Relaxed structures: Al0.625Ga0.375As0.25Sb0.75/AlAs0.625Sb0.375 on InP(110)

Each layer is strained to the substrate's lattice, and an alloy is one quasirandom cell.

Bulk Al0.625Ga0.375As0.25Sb0.75, strained in its (110) plane (10 Al, 4 As, 6 Ga and 12 Sb atoms), relaxed in r2SCAN+rVV10:
32
Lattice="8.3226 0 0 0 11.77 0 0 0 8.6516" pbc="T T T"
As 2.047 4.41 1.125
As 6.273 4.415 1.124
Ga 4.154 5.74 1.109
Sb 2.042 10.269 1.114
Sb 6.278 10.28 1.12
Ga 4.156 11.75 1.103
Al 0.001 0.119 1.194
Ga 0.003 5.829 1.159
Al 1.986 2.973 3.134
Al 6.333 2.974 3.135
As 0 1.533 3.208
Sb 4.158 1.51 3.199
As 0.01 7.279 3.193
Sb 4.16 7.279 3.224
Ga 1.994 8.727 3.221
Al 6.352 8.721 3.223
Al 0.005 0.155 5.285
Al 0.005 5.984 5.288
Al 4.157 0.044 5.39
Sb 2.047 4.373 5.386
Sb 6.272 4.382 5.386
Ga 4.153 5.866 5.399
Sb 2.043 10.264 5.368
Sb 6.281 10.282 5.36
Sb 0.002 1.489 7.595
Sb 4.16 1.503 7.62
Sb 0.001 7.275 7.596
Sb 4.155 7.284 7.603
Ga 2.059 8.837 7.584
Al 6.26 8.853 7.58
Al 2.059 3.075 7.701
Al 6.264 3.075 7.7

A superlattice of the two layers (52 Al, 28 As, 12 Ga and 36 Sb atoms), relaxed in r2SCAN:
128
Lattice="8.3226 0 0 0 11.77 0 0 0 33.8" pbc="T T T"
Ga 4.152 0.028 0.938
Al 0.006 0.211 1.09
As 2.035 4.376 1.069
As 6.291 4.38 1.119
Ga 0.008 5.846 1.069
Sb 2.018 10.318 1.098
Sb 6.303 10.323 1.068
Ga 4.157 5.678 1.159
Sb 4.164 1.506 3.107
Al 1.982 2.974 3.1
Al 6.343 2.983 3.142
As 0.008 7.309 3.12
As 0 1.535 3.173
Sb 4.165 7.301 3.21
Ga 1.998 8.766 3.207
Al 6.353 8.769 3.187
Al 0.008 0.161 5.249
Al 0.006 6.01 5.228
Al 4.158 0.063 5.328
Sb 2.051 4.396 5.341
Sb 6.28 10.296 5.34
Sb 6.27 4.41 5.373
Ga 4.153 5.901 5.388
Sb 2.048 10.279 5.364
Sb 0.005 1.507 7.553
Sb 4.16 1.522 7.57
Sb 0.003 7.291 7.553
Sb 4.156 7.307 7.59
Ga 2.058 8.858 7.583
Al 6.263 8.87 7.558
Al 2.059 3.095 7.658
Al 6.267 3.091 7.676
Ga 4.156 0.013 9.726
As 2.047 4.423 9.739
As 6.275 4.43 9.749
Ga 4.156 5.749 9.728
Sb 6.28 10.308 9.74
Al 0.001 0.147 9.811
Ga 0.005 5.847 9.778
Sb 2.042 10.297 9.761
Sb 4.161 1.537 11.836
As 0 1.563 11.822
Al 1.986 2.999 11.757
Al 6.335 3.008 11.769
As 0.01 7.295 11.82
Sb 4.163 7.297 11.83
Al 6.354 8.739 11.836
Ga 1.997 8.743 11.867
Al 0.011 0.173 13.884
Al 0.012 6.034 13.94
Al 4.158 0.052 14.021
Sb 2.04 4.401 14.011
Sb 6.277 4.417 14.025
Ga 4.145 5.899 14.007
Sb 2.041 10.282 14.017
Sb 6.289 10.301 13.964
Sb 0.016 1.457 16.209
Sb 4.143 7.337 16.194
Al 6.255 8.89 16.193
Sb 4.143 1.473 16.279
Al 6.263 3.03 16.294
Al 2.058 3.062 16.303
Sb 0.02 7.329 16.263
Ga 2.068 8.942 16.301
As 6.261 4.381 18.345
Al 4.159 5.707 18.288
Al 0.105 0.015 18.432
As 2.066 4.381 18.392
Al 0.007 5.78 18.44
As 2.063 10.316 18.362
Sb 6.244 10.324 18.384
Al 4.041 0.008 18.502
Al 6.245 2.849 20.286
Al 1.979 8.813 20.3
As 0.032 1.53 20.388
As 4.123 1.532 20.45
Al 2.068 2.951 20.423
As 0.052 7.265 20.435
Sb 4.128 7.288 20.371
Al 6.36 8.684 20.423
Al 0.004 0.213 22.491
Al 4.154 0.156 22.52
As 2.024 4.323 22.501
Sb 6.272 4.343 22.473
Al 4.027 5.728 22.472
Al 0.111 5.9 22.515
Sb 2.046 10.341 22.469
Sb 6.276 10.342 22.474
Al 6.36 8.714 24.545
As 0.028 1.52 24.596
As 4.126 1.519 24.604
Al 2.061 2.941 24.572
As 0.047 7.276 24.595
Sb 4.131 7.29 24.573
Al 1.979 8.833 24.648
Al 6.253 2.849 24.656
Al 4.045 0.041 26.609
Al 0.097 0.083 26.615
As 2.047 4.346 26.618
As 6.282 4.345 26.612
Al 4.162 5.644 26.618
Al 0.012 5.809 26.617
As 2.039 10.347 26.591
Sb 6.262 10.332 26.612
Al 1.977 8.847 28.541
As 0.031 1.509 28.644
As 4.123 1.512 28.62
Al 6.253 2.833 28.555
As 0.05 7.283 28.636
Al 2.062 2.936 28.66
Sb 4.126 7.302 28.655
Al 6.359 8.718 28.682
Al 4.159 0.174 30.722
As 2.03 4.323 30.729
Sb 6.264 4.345 30.717
Al 4.031 5.731 30.748
Al 0.102 5.882 30.707
Sb 2.054 10.346 30.721
Al 0.001 0.209 30.76
Sb 6.268 10.346 30.755
As 0.016 1.575 32.84
As 4.146 1.563 32.79
Al 2.065 2.971 32.82
As 0.023 7.234 32.788
Al 1.964 8.729 32.816
Al 6.369 8.699 32.809
Al 6.253 2.905 32.928
Sb 4.15 7.256 32.872
